Relaxed structures from a DFT study of the reaction CH3* → CH2* + H* (decomposition of an adsorbed fragment; the group's H moves to a surface C atom that is two bonds from its site) at two neighbouring top atoms (C-CH3 and bare C) on otherwise H-covered diamond(111)

They can include metastable forms, forms that only their symmetry keeps from distorting, and reference structures, such as a clean host or a free molecule. Many lattices were held, and may come from another functional. Learned potentials proposed many of the starting structures, and made any amorphous part.

A slab (97 C and 33 H atoms, net moment 1 μB), relaxed in r2SCAN+rVV10 with the first 48 atoms held:
130
Lattice="10.0618 0 0 -5.0309 8.7138 0 0 0 20" pbc="T T F"
H 1.258 0.726 6
H 3.773 0.726 6
H 6.289 0.726 6
H 8.804 0.726 6
H 0 2.905 6
H 2.515 2.905 6
H 5.031 2.905 6
H 7.546 2.905 6
H -1.258 5.083 6
H 1.258 5.083 6
H 3.773 5.083 6
H 6.289 5.083 6
H -2.515 7.261 6
H 0 7.261 6
H 2.515 7.261 6
H 5.031 7.261 6
C 1.258 0.726 7.08
C 3.773 0.726 7.08
C 6.289 0.726 7.08
C 8.804 0.726 7.08
C 0 2.905 7.08
C 2.515 2.905 7.08
C 5.031 2.905 7.08
C 7.546 2.905 7.08
C -1.258 5.083 7.08
C 1.258 5.083 7.08
C 3.773 5.083 7.08
C 6.289 5.083 7.08
C -2.515 7.261 7.08
C 0 7.261 7.08
C 2.515 7.261 7.08
C 5.031 7.261 7.08
C 0 0 7.593
C 2.515 0 7.593
C 5.031 0 7.593
C 7.546 0 7.593
C -1.258 2.179 7.593
C 1.258 2.179 7.593
C 3.773 2.179 7.593
C 6.289 2.179 7.593
C -2.515 4.357 7.593
C 0 4.357 7.593
C 2.515 4.357 7.593
C 5.031 4.357 7.593
C -3.773 6.535 7.593
C -1.258 6.535 7.593
C 1.258 6.535 7.593
C 3.773 6.535 7.593
C 0 0 9.135
C 2.516 0.001 9.136
C 5.031 0 9.133
C 7.547 0 9.134
C -1.259 2.179 9.133
C 1.259 2.179 9.139
C 3.774 2.18 9.138
C 6.289 2.178 9.134
C -2.515 4.357 9.132
C 0.001 4.356 9.136
C 2.516 4.356 9.14
C 5.029 4.356 9.138
C -1.258 6.535 9.131
C 1.258 6.535 9.133
C 3.773 6.535 9.135
C 6.288 6.534 9.133
C -0.002 1.454 9.643
C 2.519 1.456 9.648
C 5.031 1.452 9.648
C 7.547 1.452 9.647
C -1.258 3.631 9.645
C 6.289 3.631 9.644
C -2.516 5.81 9.645
C -0.001 5.81 9.643
C 2.516 5.809 9.649
C 5.031 5.809 9.648
C -3.773 7.984 9.64
C -1.258 7.987 9.645
C 1.258 7.988 9.646
C 3.773 7.988 9.649
C 1.261 3.629 9.66
C 3.77 3.628 9.661
C 2.514 1.449 11.217
C 0.002 1.451 11.212
C 5.032 1.451 11.195
C 7.548 1.452 11.196
C -1.259 3.631 11.19
C 1.256 3.631 11.217
C 3.772 3.629 11.221
C 6.291 3.632 11.188
C -2.516 5.811 11.194
C -0.002 5.811 11.186
C 2.515 5.811 11.196
C 5.032 5.811 11.195
C -3.774 7.99 11.208
C -1.257 7.986 11.19
C 1.258 7.987 11.194
C 3.773 7.988 11.198
C 1.257 0.722 11.586
C 3.778 0.717 11.686
C 6.29 0.725 11.681
C 8.803 0.724 11.689
C -0.008 2.909 11.691
C 5.042 2.905 11.683
C 7.547 2.906 11.678
C -1.258 5.084 11.677
C 1.252 5.092 11.681
C 3.776 5.088 11.69
C 6.29 5.083 11.679
C -2.512 7.262 11.685
C -0.001 7.261 11.677
C 2.515 7.262 11.682
C 5.029 7.262 11.688
C 2.512 2.899 11.754
H 3.793 0.687 12.787
H 6.289 0.725 12.788
H 8.797 0.721 12.795
H -0.042 2.918 12.792
H 5.09 2.906 12.783
H 7.546 2.91 12.784
H -1.255 5.083 12.783
H 1.228 5.133 12.781
H 3.787 5.112 12.794
H 6.29 5.079 12.786
H -2.505 7.26 12.79
H -0.003 7.258 12.783
H 2.513 7.263 12.789
H 5.026 7.259 12.794
C 2.478 2.841 13.296
H 1.784 2.061 13.622
H 3.448 2.596 13.725
H 2.162 3.78 13.751

A slab (97 C and 33 H atoms, net moment 1 μB), relaxed in r2SCAN+rVV10 with the first 48 atoms held:
130
Lattice="10.0618 0 0 -5.0309 8.7138 0 0 0 20" pbc="T T F"
H 1.258 0.726 6
H 3.773 0.726 6
H 6.289 0.726 6
H 8.804 0.726 6
H 0 2.905 6
H 2.515 2.905 6
H 5.031 2.905 6
H 7.546 2.905 6
H -1.258 5.083 6
H 1.258 5.083 6
H 3.773 5.083 6
H 6.289 5.083 6
H -2.515 7.261 6
H 0 7.261 6
H 2.515 7.261 6
H 5.031 7.261 6
C 1.258 0.726 7.08
C 3.773 0.726 7.08
C 6.289 0.726 7.08
C 8.804 0.726 7.08
C 0 2.905 7.08
C 2.515 2.905 7.08
C 5.031 2.905 7.08
C 7.546 2.905 7.08
C -1.258 5.083 7.08
C 1.258 5.083 7.08
C 3.773 5.083 7.08
C 6.289 5.083 7.08
C -2.515 7.261 7.08
C 0 7.261 7.08
C 2.515 7.261 7.08
C 5.031 7.261 7.08
C 0 0 7.593
C 2.515 0 7.593
C 5.031 0 7.593
C 7.546 0 7.593
C -1.258 2.179 7.593
C 1.258 2.179 7.593
C 3.773 2.179 7.593
C 6.289 2.179 7.593
C -2.515 4.357 7.593
C 0 4.357 7.593
C 2.515 4.357 7.593
C 5.031 4.357 7.593
C -3.773 6.535 7.593
C -1.258 6.535 7.593
C 1.258 6.535 7.593
C 3.773 6.535 7.593
C 0 0 9.135
C 2.516 0 9.136
C 5.031 0 9.133
C 7.547 0 9.134
C -1.259 2.179 9.133
C 1.259 2.179 9.139
C 3.774 2.18 9.138
C 6.289 2.178 9.134
C -2.515 4.357 9.132
C 0.001 4.356 9.136
C 2.516 4.356 9.14
C 5.029 4.356 9.138
C -1.258 6.536 9.132
C 1.258 6.535 9.133
C 3.773 6.535 9.135
C 6.288 6.534 9.133
C -0.002 1.454 9.643
C 2.519 1.456 9.648
C 5.031 1.452 9.648
C 7.547 1.452 9.647
C -1.258 3.631 9.645
C 6.289 3.631 9.644
C -2.516 5.81 9.646
C -0.001 5.81 9.643
C 2.516 5.809 9.649
C 5.03 5.809 9.648
C -3.773 7.984 9.64
C -1.258 7.987 9.646
C 1.258 7.988 9.646
C 3.773 7.988 9.649
C 1.261 3.629 9.659
C 3.769 3.628 9.661
C 2.514 1.449 11.215
C 0.002 1.451 11.211
C 5.032 1.451 11.195
C 7.548 1.452 11.196
C -1.259 3.631 11.191
C 1.256 3.631 11.216
C 3.772 3.628 11.221
C 6.291 3.632 11.187
C -2.516 5.811 11.194
C -0.002 5.811 11.186
C 2.515 5.811 11.196
C 5.031 5.811 11.196
C -3.774 7.99 11.207
C -1.257 7.986 11.191
C 1.258 7.988 11.194
C 3.773 7.988 11.198
C 1.257 0.722 11.584
C 3.777 0.718 11.686
C 6.289 0.725 11.681
C 8.803 0.724 11.689
C -0.007 2.908 11.691
C 5.042 2.904 11.682
C 7.546 2.906 11.678
C -1.258 5.084 11.677
C 1.252 5.093 11.68
C 3.775 5.088 11.691
C 6.289 5.083 11.68
C -2.512 7.262 11.685
C -0.001 7.261 11.677
C 2.515 7.262 11.682
C 5.029 7.262 11.688
C 2.511 2.899 11.754
H 3.791 0.693 12.788
H 6.289 0.725 12.788
H 8.797 0.721 12.794
H -0.038 2.915 12.792
H 5.09 2.903 12.782
H 7.545 2.91 12.784
H -1.254 5.084 12.784
H 1.23 5.135 12.78
H 3.783 5.111 12.795
H 6.29 5.079 12.786
H -2.506 7.261 12.791
H -0.003 7.257 12.783
H 2.513 7.262 12.789
H 5.026 7.26 12.794
C 2.474 2.84 13.298
H 1.877 1.982 13.621
H 3.464 2.722 13.738
H 2.037 3.732 13.747

A slab (97 C and 33 H atoms, net moment 1 μB), relaxed in r2SCAN+rVV10 with the first 48 atoms held:
130
Lattice="10.0618 0 0 -5.0309 8.7138 0 0 0 20" pbc="T T F"
H 1.258 0.726 6
H 3.773 0.726 6
H 6.289 0.726 6
H 8.804 0.726 6
H 0 2.905 6
H 2.515 2.905 6
H 5.031 2.905 6
H 7.546 2.905 6
H -1.258 5.083 6
H 1.258 5.083 6
H 3.773 5.083 6
H 6.289 5.083 6
H -2.515 7.261 6
H 0 7.261 6
H 2.515 7.261 6
H 5.031 7.261 6
C 1.258 0.726 7.08
C 3.773 0.726 7.08
C 6.289 0.726 7.08
C 8.804 0.726 7.08
C 0 2.905 7.08
C 2.515 2.905 7.08
C 5.031 2.905 7.08
C 7.546 2.905 7.08
C -1.258 5.083 7.08
C 1.258 5.083 7.08
C 3.773 5.083 7.08
C 6.289 5.083 7.08
C -2.515 7.261 7.08
C 0 7.261 7.08
C 2.515 7.261 7.08
C 5.031 7.261 7.08
C 0 0 7.593
C 2.515 0 7.593
C 5.031 0 7.593
C 7.546 0 7.593
C -1.258 2.179 7.593
C 1.258 2.179 7.593
C 3.773 2.179 7.593
C 6.289 2.179 7.593
C -2.515 4.357 7.593
C 0 4.357 7.593
C 2.515 4.357 7.593
C 5.031 4.357 7.593
C -3.773 6.535 7.593
C -1.258 6.535 7.593
C 1.258 6.535 7.593
C 3.773 6.535 7.593
C 0 0 9.134
C 2.515 0.001 9.136
C 5.031 0 9.133
C 7.546 0 9.134
C -1.257 2.178 9.134
C 1.259 2.179 9.139
C 3.773 2.179 9.138
C 6.289 2.178 9.133
C -2.516 4.357 9.132
C 0.001 4.356 9.136
C 2.515 4.356 9.139
C 5.03 4.356 9.136
C -3.773 6.535 9.133
C -1.258 6.535 9.131
C 1.258 6.535 9.133
C 3.773 6.535 9.134
C 0 1.452 9.648
C 5.031 1.452 9.648
C 7.547 1.452 9.646
C -1.258 3.631 9.645
C 6.289 3.631 9.645
C -2.516 5.809 9.645
C -0.001 5.81 9.644
C 2.516 5.809 9.648
C 5.031 5.809 9.646
C -3.773 7.987 9.646
C -1.258 7.987 9.644
C 1.258 7.988 9.646
C 3.773 7.988 9.647
C 2.516 1.456 9.657
C 1.261 3.629 9.657
C 3.77 3.628 9.657
C 2.517 1.448 11.21
C -0.001 1.452 11.195
C 5.033 1.451 11.195
C 7.547 1.452 11.194
C -1.26 3.631 11.19
C 1.254 3.633 11.212
C 3.777 3.633 11.209
C 6.29 3.631 11.19
C -2.516 5.809 11.193
C -0.002 5.811 11.189
C 2.515 5.811 11.195
C 5.031 5.81 11.193
C -3.774 7.987 11.193
C -1.257 7.985 11.188
C 1.258 7.988 11.194
C 3.773 7.988 11.195
C 1.255 0.721 11.684
C 3.778 0.718 11.681
C 6.29 0.726 11.681
C 8.804 0.726 11.682
C -0.009 2.905 11.683
C 5.039 2.905 11.683
C 7.546 2.906 11.678
C -1.258 5.084 11.678
C 1.253 5.092 11.682
C 3.776 5.088 11.685
C 6.289 5.083 11.679
C -2.515 7.261 11.679
C -0.001 7.261 11.677
C 2.515 7.262 11.681
C 5.031 7.261 11.681
C 2.509 2.907 11.754
H 1.248 0.715 12.79
H 3.792 0.686 12.783
H 6.29 0.725 12.788
H 8.804 0.726 12.788
H -0.037 2.898 12.786
H 5.066 2.909 12.785
H 7.545 2.908 12.785
H -1.256 5.083 12.785
H 1.241 5.125 12.784
H 3.778 5.095 12.79
H 6.289 5.081 12.786
H -2.513 7.263 12.785
H -0.004 7.26 12.784
H 2.515 7.262 12.788
H 5.033 7.261 12.787
C 2.503 2.906 13.252
H 3.243 2.364 13.824
H 1.757 3.444 13.823
